Relaxed structures from a DFT study of Si3Ge (P-4m2) with As on 2.08% of the Ge sites (2.5×10²⁰ cm⁻³); ordered alloy, periodic array of neutral dopants, at the undoped r2SCAN lattice

They can include metastable forms, forms that only their symmetry keeps from distorting, and reference structures, such as a clean host or a free molecule. Many lattices were held, and may come from another functional.

A doped cell (1 As, 47 Ge and 144 Si atoms), relaxed in r2SCAN on the undoped crystal's lattice:
192
Lattice="15.5421 0 0 0 15.5421 0 0 0 16.4779" pbc="T T T"
As 0 0 0
Ge 3.891 0 0.017
Ge 7.771 0 0.004
Ge 11.651 0 0.017
Ge 3.889 3.889 0
Ge 7.771 3.888 0
Ge 11.653 3.889 0
Ge 3.888 7.771 0
Ge 7.771 7.771 0
Ge 11.654 7.771 0
Ge 3.889 11.653 0
Ge 7.771 11.654 0
Ge 11.653 11.653 0
Si 3.894 1.95 1.405
Si 7.771 1.946 1.403
Si 11.648 1.95 1.405
Si 0 1.971 1.423
Si 0 5.827 1.409
Si 3.888 5.83 1.406
Si 7.771 5.829 1.404
Si 11.655 5.83 1.406
Si 0 9.715 1.409
Si 3.888 9.712 1.406
Si 7.771 9.713 1.404
Si 11.655 9.712 1.406
Si 0 13.571 1.423
Si 3.894 13.592 1.405
Si 7.771 13.596 1.403
Si 11.648 13.592 1.405
Si 1.956 1.934 2.748
Si 13.586 1.934 2.748
Si 1.944 5.828 2.745
Si 5.83 5.829 2.747
Si 9.712 5.829 2.747
Si 13.598 5.828 2.745
Si 1.944 9.714 2.745
Si 5.83 9.713 2.747
Si 9.712 9.713 2.747
Si 13.598 9.714 2.745
Si 1.956 13.608 2.748
Si 13.586 13.608 2.748
Si 5.833 1.944 2.75
Si 9.709 1.944 2.75
Si 5.833 13.598 2.75
Si 9.709 13.598 2.75
Si 1.946 0 4.096
Si 5.829 0 4.089
Si 9.713 0 4.089
Si 13.596 0 4.096
Si 1.936 3.887 4.085
Si 5.831 3.887 4.09
Si 9.711 3.887 4.09
Si 13.606 3.887 4.085
Si 1.944 7.771 4.089
Si 5.828 7.771 4.09
Si 9.714 7.771 4.09
Si 13.598 7.771 4.089
Si 1.936 11.656 4.085
Si 5.831 11.655 4.09
Si 9.711 11.655 4.09
Si 13.606 11.656 4.085
Ge 0 0 5.493
Ge 3.891 0 5.498
Ge 7.771 0 5.492
Ge 11.651 0 5.498
Ge 0 3.885 5.496
Ge 3.885 3.882 5.488
Ge 7.771 3.886 5.497
Ge 11.658 3.882 5.488
Ge 0 7.771 5.489
Ge 3.886 7.771 5.494
Ge 7.771 7.771 5.493
Ge 11.656 7.771 5.494
Ge 0 11.658 5.496
Ge 3.885 11.66 5.488
Ge 7.771 11.656 5.497
Ge 11.658 11.66 5.488
Si 0 1.942 6.898
Si 3.886 1.944 6.898
Si 7.771 1.942 6.898
Si 11.657 1.944 6.898
Si 0 5.83 6.897
Si 3.884 5.827 6.894
Si 7.771 5.828 6.899
Si 11.659 5.827 6.894
Si 0 9.713 6.897
Si 3.884 9.716 6.894
Si 7.771 9.714 6.899
Si 11.659 9.716 6.894
Si 0 13.6 6.898
Si 3.886 13.599 6.898
Si 7.771 13.6 6.898
Si 11.657 13.599 6.898
Si 1.943 1.943 8.239
Si 5.828 1.943 8.24
Si 9.714 1.943 8.24
Si 13.599 1.943 8.239
Si 1.943 5.828 8.238
Si 5.826 5.826 8.239
Si 9.716 5.826 8.239
Si 13.599 5.828 8.238
Si 1.943 9.714 8.238
Si 5.826 9.716 8.239
Si 9.716 9.716 8.239
Si 13.599 9.714 8.238
Si 1.943 13.599 8.239
Si 5.828 13.599 8.24
Si 9.714 13.599 8.24
Si 13.599 13.599 8.239
Si 1.942 0 9.58
Si 5.83 0 9.581
Si 9.713 0 9.581
Si 13.6 0 9.58
Si 1.944 3.886 9.58
Si 5.827 3.884 9.583
Si 9.716 3.884 9.583
Si 13.599 3.886 9.58
Si 1.942 7.771 9.58
Si 5.828 7.771 9.578
Si 9.714 7.771 9.578
Si 13.6 7.771 9.58
Si 1.944 11.657 9.58
Si 5.827 11.659 9.583
Si 9.716 11.659 9.583
Si 13.599 11.657 9.58
Ge 0 0 10.985
Ge 3.885 0 10.982
Ge 7.771 0 10.989
Ge 11.658 0 10.982
Ge 0 3.891 10.98
Ge 3.882 3.885 10.989
Ge 7.771 3.886 10.984
Ge 11.66 3.885 10.989
Ge 0 7.771 10.985
Ge 3.886 7.771 10.981
Ge 7.771 7.771 10.984
Ge 11.656 7.771 10.981
Ge 0 11.651 10.98
Ge 3.882 11.658 10.989
Ge 7.771 11.656 10.984
Ge 11.66 11.658 10.989
Si 0 1.946 12.382
Si 3.887 1.936 12.393
Si 7.771 1.944 12.389
Si 11.656 1.936 12.393
Si 0 5.829 12.389
Si 3.887 5.831 12.388
Si 7.771 5.828 12.388
Si 11.655 5.831 12.388
Si 0 9.713 12.389
Si 3.887 9.711 12.388
Si 7.771 9.714 12.388
Si 11.655 9.711 12.388
Si 0 13.596 12.382
Si 3.887 13.606 12.393
Si 7.771 13.598 12.389
Si 11.656 13.606 12.393
Si 5.828 1.944 13.733
Si 9.714 1.944 13.733
Si 1.934 1.956 13.73
Si 13.608 1.956 13.73
Si 1.944 5.833 13.728
Si 5.829 5.83 13.73
Si 9.713 5.83 13.73
Si 13.598 5.833 13.728
Si 1.944 9.709 13.728
Si 5.829 9.712 13.73
Si 9.713 9.712 13.73
Si 13.598 9.709 13.728
Si 1.934 13.586 13.73
Si 5.828 13.598 13.733
Si 9.714 13.598 13.733
Si 13.608 13.586 13.73
Si 1.971 0 15.055
Si 5.827 0 15.069
Si 9.715 0 15.069
Si 13.571 0 15.055
Si 1.95 3.894 15.072
Si 5.83 3.888 15.072
Si 9.712 3.888 15.072
Si 13.592 3.894 15.072
Si 1.946 7.771 15.075
Si 5.829 7.771 15.074
Si 9.713 7.771 15.074
Si 13.596 7.771 15.075
Si 1.95 11.648 15.072
Si 13.592 11.648 15.072
Si 5.83 11.655 15.072
Si 9.712 11.655 15.072
Ge 0 3.891 16.461
Ge 0 7.771 16.473
Ge 0 11.651 16.461
